Relaxed point defects in TaNbC (P3m1)

Each is one defect in a periodic cell, named by the atoms that it adds and removes. Nearby atoms may have rearranged, and its site needn't be the most stable one. Unless it was free, the lattice is the bulk crystal's, which may come from another functional.

One interstitial H atom (C12HNb12Ta12), relaxed in r2SCAN with the lattice free:
37
Lattice="6.248 0 -9.9511 -3.124 -5.411 -9.9511 0 0 -14.9267" pbc="T T T"
Ta 0 -5.408 -29.822
Nb 3.125 -3.61 -27.35
C 1.564 -4.51 -26.083
Ta 1.562 -2.71 -24.847
Nb 0.002 -3.608 -22.372
Nb 3.125 -3.602 -22.388
Nb 4.659 -0.917 -22.35
C -1.559 -4.511 -21.099
C 1.562 -4.51 -21.126
C 3.115 -1.809 -21.098
Ta -1.556 -2.706 -19.871
Ta 1.566 -2.707 -19.878
Nb 0.003 -3.608 -17.397
Nb 3.128 -3.576 -17.374
Nb 1.569 -0.905 -17.413
Nb 4.691 -0.902 -17.399
C 0.004 -1.806 -16.15
C -1.56 -4.51 -16.132
C 1.565 -4.509 -16.123
C 3.128 -1.791 -16.122
Ta -1.559 -2.704 -14.903
Ta 1.563 -2.703 -14.897
Ta 3.124 -0.001 -14.903
H 0.002 -0.001 -13.112
Nb 0.002 -3.607 -12.421
Nb 1.591 -0.92 -12.399
Nb 4.684 -0.906 -12.437
C -1.559 -4.507 -11.175
C 0.001 -1.804 -11.147
C 3.137 -1.812 -11.147
Ta -1.562 -2.709 -9.921
Ta 0.002 -0.001 -9.904
Ta 3.13 -0.001 -9.921
Nb 1.563 -0.9 -7.448
C 0.002 -1.804 -6.181
Ta 0.002 -0.001 -4.946
Ta 0.002 -0.001 -0.039

One interstitial N atom (C24NNb24Ta24), relaxed in r2SCAN with the lattice free:
73
Lattice="0 0 9.938 9.3657 5.4073 0 -9.3657 5.4073 0" pbc="T T T"
Ta -4.678 2.702 0.005
Ta -1.55 2.695 0.016
Ta -3.12 5.4 0.005
Ta 0.005 5.406 0.005
Ta 3.12 5.406 0.005
Ta 6.245 5.4 0.005
Ta -4.691 8.102 0.016
Ta -1.563 8.109 0.005
Ta 1.563 8.119 0.016
N -7.803 6.305 1.238
Nb -3.119 1.802 2.473
Nb 0.035 1.78 2.49
Nb -7.803 4.541 2.49
Nb -4.692 4.509 2.457
Nb -1.562 4.5 2.473
Nb 1.563 4.49 2.457
Nb 4.687 4.5 2.473
Nb -6.275 7.187 2.49
Nb -3.121 7.21 2.473
Nb 0.005 7.206 2.473
Nb 3.12 7.206 2.473
Nb -1.548 9.916 2.457
C -3.126 3.605 3.738
C -0.004 3.604 3.741
C 3.129 3.604 3.741
C -4.676 6.308 3.741
C -1.559 6.305 3.733
C 1.563 6.298 3.738
C 4.684 6.305 3.733
C 7.801 6.308 3.741
C -3.114 9.012 3.738
C 0.002 9.003 3.741
C 3.123 9.003 3.741
C -7.803 6.305 3.872
Ta -1.558 2.7 4.973
Ta 1.563 2.715 4.998
Ta -6.229 5.396 4.998
Ta -3.119 5.404 4.971
Ta 0.001 5.405 4.971
Ta 3.124 5.405 4.971
Ta 6.244 5.404 4.971
Ta -4.682 8.107 4.973
Ta -1.56 8.106 4.971
Ta 1.563 8.109 4.973
Ta 4.685 8.106 4.971
Ta -0.011 10.804 4.998
Nb -0.011 1.806 7.419
Nb -4.685 4.505 7.443
Nb -1.561 4.504 7.444
Nb 1.563 4.498 7.443
Nb 4.686 4.504 7.444
Nb -6.229 7.214 7.419
Nb -3.119 7.207 7.444
Nb 0.001 7.205 7.444
Nb 3.124 7.205 7.444
Nb 6.244 7.207 7.444
Nb -1.555 9.912 7.443
Nb 1.563 9.895 7.419
C -7.803 6.305 8.572
C -3.113 3.597 8.708
C 0.001 3.61 8.705
C 3.125 3.61 8.705
C -4.673 6.302 8.705
C -1.559 6.305 8.713
C 1.563 6.313 8.708
C 4.684 6.305 8.713
C 7.798 6.302 8.705
C -3.127 9.005 8.708
C -0.005 9.004 8.705
C 3.13 9.004 8.705
Ta 1.563 2.667 9.922
Ta -9.335 5.42 9.922
Ta -6.271 5.42 9.922

One interstitial O atom (C24Nb24OTa24), relaxed in r2SCAN with the lattice free:
73
Lattice="0 0 9.9424 9.3644 5.4066 0 -9.3644 5.4066 0" pbc="T T T"
Ta -1.548 2.693 0.006
Ta -4.692 8.1 0.006
Ta 1.562 8.119 0.006
O -7.802 6.304 1.232
Nb -3.12 1.804 2.467
Nb 0.016 1.791 2.488
Nb -7.802 4.519 2.488
Nb -4.689 4.507 2.453
Nb -1.563 4.5 2.467
Nb 1.562 4.492 2.453
Nb 4.688 4.5 2.467
Nb -6.256 7.197 2.488
Nb -3.12 7.21 2.467
Nb 0.006 7.203 2.467
Nb 3.119 7.203 2.467
Nb -1.55 9.914 2.453
C -1.56 0.904 3.733
C -3.126 3.605 3.734
C -0.005 3.599 3.733
C 3.129 3.599 3.733
C -4.679 6.311 3.733
C -1.559 6.304 3.726
C 1.562 6.297 3.734
C 4.684 6.304 3.726
C -3.113 9.011 3.734
C 0.006 9.003 3.733
C 3.118 9.003 3.733
C -7.802 6.304 3.844
Ta -1.563 2.702 4.973
Ta 1.562 2.712 4.991
Ta -6.231 5.397 4.991
Ta -3.12 5.405 4.965
Ta 0 5.402 4.965
Ta 3.125 5.402 4.965
Ta 6.244 5.405 4.965
Ta -4.677 8.109 4.973
Ta -1.558 8.105 4.965
Ta 1.562 8.102 4.973
Ta 4.682 8.105 4.965
Ta -0.009 10.804 4.991
Nb -0.008 1.805 7.414
Nb -4.678 4.501 7.432
Nb -1.558 4.503 7.439
Nb 1.562 4.505 7.432
Nb 4.682 4.503 7.439
Nb -6.231 7.211 7.414
Nb -3.12 7.204 7.439
Nb 0 7.206 7.439
Nb 3.125 7.206 7.439
Nb 6.245 7.204 7.439
Nb -1.562 9.907 7.432
Nb 1.562 9.897 7.414
C -7.802 6.304 8.597
C -6.234 3.601 8.702
C -3.112 3.596 8.702
C 0.006 3.608 8.702
C 3.119 3.608 8.702
C -4.677 6.297 8.702
C -1.559 6.304 8.709
C 1.562 6.314 8.702
C 4.684 6.304 8.709
C 7.802 6.297 8.702
C -3.128 9.003 8.702
C -0.006 9.008 8.702
Ta -4.674 2.701 9.939
Ta 1.562 2.689 9.914
Ta -9.353 5.409 9.914
Ta -6.251 5.409 9.914
Ta -3.118 5.397 9.939
Ta 0.006 5.408 9.939
Ta 3.119 5.408 9.939
Ta 6.242 5.397 9.939
Ta -1.566 8.108 9.939

One interstitial F atom (C24FNb24Ta24), relaxed in r2SCAN with the lattice free:
73
Lattice="0 0 9.9515 9.3908 5.4218 0 -9.3908 5.4218 0" pbc="T T T"
Ta -3.127 5.406 0.008
Ta 6.26 5.406 0.008
Ta -1.564 8.118 0.012
Ta 1.567 8.12 0.008
Ta 4.697 8.118 0.012
F 1.567 2.696 1.794
Nb -0.131 1.716 2.516
Nb -7.824 4.518 2.476
Nb -4.677 4.487 2.472
Nb -1.551 4.496 2.476
Nb 4.684 4.496 2.476
Nb 1.567 4.657 2.516
Nb -6.126 7.138 2.516
Nb -3.106 7.208 2.472
Nb -0.004 7.237 2.472
Nb 3.137 7.237 2.472
Nb 6.239 7.208 2.472
Nb -1.581 9.909 2.472
C -3.126 3.592 3.746
C 0.003 3.599 3.749
C 3.131 3.599 3.749
C -7.824 6.312 3.749
C -1.555 6.312 3.746
C 4.688 6.312 3.746
C -3.132 9.014 3.746
C -0.004 9.028 3.746
C 3.137 9.028 3.746
C -4.646 6.283 3.78
C 7.779 6.283 3.78
C 1.567 6.366 3.78
Ta -1.575 2.697 4.986
Ta 1.567 2.696 4.97
Ta -6.254 5.396 4.986
Ta -3.119 5.401 4.982
Ta -0.005 5.417 4.986
Ta 3.139 5.417 4.986
Ta 6.252 5.401 4.982
Ta -4.682 8.119 4.986
Ta -1.564 8.118 4.987
Ta 1.567 8.129 4.982
Ta 4.697 8.118 4.987
Ta -0.003 10.818 4.986
Nb -0.018 1.781 7.418
Nb -1.563 4.503 7.446
Nb 1.567 4.526 7.418
Nb 4.696 4.503 7.446
Nb -6.24 7.203 7.418
Nb 1.567 9.926 7.446
Nb -4.688 4.499 7.451
Nb -3.121 7.211 7.451
Nb 0.001 7.222 7.451
Nb 3.133 7.222 7.451
Nb 6.255 7.211 7.451
Nb -1.57 9.921 7.451
C -3.13 3.598 8.718
C -0.006 3.604 8.663
C 3.14 3.604 8.663
C -7.824 6.302 8.663
C -4.688 6.308 8.714
C -1.563 6.313 8.718
C 1.567 6.317 8.714
C 4.696 6.313 8.718
C 7.822 6.308 8.714
C -3.127 9.02 8.718
C -0.001 9.021 8.718
C 3.134 9.021 8.718
Ta 1.567 2.696 9.769
Ta -1.569 2.697 9.945
Ta -6.257 5.402 9.945
Ta -0.002 5.411 9.945
Ta 3.135 5.411 9.945
Ta -4.689 8.119 9.945
Ta 0 10.824 9.945

One interstitial Zn atom (C24Nb24Ta24Zn), relaxed in r2SCAN with the lattice free:
73
Lattice="0 0 9.9481 9.4113 5.4336 0 -9.4113 5.4336 0" pbc="T T T"
Ta -1.567 2.713 0.03
Ta -3.138 5.433 0.033
Ta 0.001 5.427 0.033
Ta 3.139 5.427 0.033
Ta 6.278 5.433 0.033
Ta -4.704 8.147 0.03
Ta -1.564 8.148 0.033
Ta 1.57 8.147 0.03
Ta 4.704 8.148 0.033
C -7.841 6.336 1.373
Nb -0.124 1.88 2.394
Nb -6.147 7.314 2.394
Nb 1.57 9.813 2.394
Nb -4.727 4.538 2.505
Nb -1.595 4.548 2.498
Nb 1.57 4.498 2.505
Nb 4.735 4.548 2.498
Nb -0.005 7.206 2.498
Nb 3.145 7.206 2.498
Nb -3.101 7.254 2.498
Nb 6.241 7.254 2.498
Nb -1.544 9.972 2.505
C -3.138 3.62 3.76
C -0.017 3.639 3.774
C 3.157 3.639 3.774
Zn -7.841 6.336 3.807
C -4.678 6.342 3.774
C -1.567 6.336 3.764
C 1.57 6.333 3.76
C 4.707 6.336 3.764
C 7.818 6.342 3.774
C -0.006 9.026 3.774
C 3.146 9.026 3.774
C -3.133 9.054 3.76
Ta -1.558 2.708 4.991
Ta -3.106 5.422 4.998
Ta 6.246 5.422 4.998
Ta -0.006 5.46 4.998
Ta 3.146 5.46 4.998
Ta -4.713 8.142 4.991
Ta -1.589 8.126 4.998
Ta 4.729 8.126 4.998
Ta 1.57 8.158 4.991
Ta 1.57 2.906 5.129
Ta -6.106 5.334 5.129
Ta -0.165 10.768 5.129
Nb -0.009 1.814 7.47
Nb -4.694 4.519 7.49
Nb -1.562 4.527 7.472
Nb 1.57 4.537 7.49
Nb 4.702 4.527 7.472
Nb -6.262 7.247 7.47
Nb -3.136 7.236 7.472
Nb -0.003 7.245 7.472
Nb 3.143 7.245 7.472
Nb 6.276 7.236 7.472
Nb 1.57 9.946 7.47
Nb -1.578 9.952 7.49
C -7.841 6.336 8.635
C -3.131 3.616 8.748
C -0.006 3.629 8.735
C 3.146 3.629 8.735
C -4.692 6.337 8.735
C -1.567 6.336 8.744
C 1.57 6.341 8.748
C 4.707 6.336 8.744
C 7.832 6.337 8.735
C -0.004 9.041 8.735
C 3.144 9.041 8.735
C -3.14 9.05 8.748
Ta 1.57 2.681 9.942
Ta -9.382 5.446 9.942
Ta -6.3 5.446 9.942

One interstitial B atom (BC24Nb24Ta24), relaxed in r2SCAN with the lattice free:
73
Lattice="0 0 9.9465 9.3793 5.4152 0 -9.3793 5.4152 0" pbc="T T T"
B -7.815 6.308 1.237
Nb -0.006 1.799 2.512
Nb -4.696 4.507 2.455
Nb -1.566 4.507 2.46
Nb 1.565 4.494 2.455
Nb 4.695 4.507 2.46
Nb -6.244 7.215 2.512
Nb -3.119 7.212 2.46
Nb 0 7.205 2.46
Nb 3.13 7.205 2.46
Nb 6.249 7.212 2.46
Nb -1.554 9.922 2.455
Nb 1.565 9.909 2.512
C -3.133 3.605 3.725
C -0.003 3.616 3.746
C 3.133 3.616 3.746
C -4.672 6.303 3.746
C -1.562 6.308 3.73
C 1.565 6.298 3.725
C 4.691 6.308 3.73
C 7.801 6.303 3.746
C -3.117 9.02 3.725
C -0.01 9.003 3.746
C 3.14 9.003 3.746
C -7.815 6.308 3.83
Ta -1.566 2.7 4.966
Ta 1.565 2.709 4.984
Ta -6.242 5.399 4.984
Ta -3.123 5.407 4.965
Ta -0.001 5.406 4.965
Ta 3.13 5.406 4.965
Ta 6.252 5.407 4.965
Ta -4.683 8.115 4.966
Ta -1.562 8.11 4.965
Ta 1.565 8.107 4.966
Ta 4.691 8.11 4.965
Ta -0.008 10.815 4.984
Nb -0.008 1.801 7.421
Nb -4.685 4.501 7.435
Nb -1.562 4.506 7.436
Nb 1.565 4.506 7.435
Nb 4.692 4.506 7.436
Nb -6.242 7.216 7.421
Nb -3.122 7.209 7.436
Nb -0.001 7.208 7.436
Nb 3.13 7.208 7.436
Nb 6.252 7.209 7.436
Nb -1.565 9.916 7.435
Nb 1.565 9.906 7.421
C -7.815 6.308 8.599
C -3.118 3.596 8.707
C -0.012 3.614 8.688
C 3.142 3.614 8.688
C -4.669 6.313 8.688
C -1.562 6.308 8.703
C 1.565 6.316 8.707
C 4.691 6.308 8.703
C 7.799 6.313 8.688
C -3.132 9.011 8.707
C -0.004 8.996 8.688
C 3.133 8.996 8.688
Ta -1.562 2.698 9.945
Ta 1.565 2.71 9.886
Ta -6.241 5.399 9.886
Ta -3.12 5.405 9.942
Ta -0.001 5.41 9.942
Ta 3.13 5.41 9.942
Ta 6.249 5.405 9.942
Ta -4.688 8.113 9.945
Ta -1.564 8.108 9.942
Ta 1.565 8.112 9.945
Ta 4.694 8.108 9.942
Ta -0.009 10.814 9.886
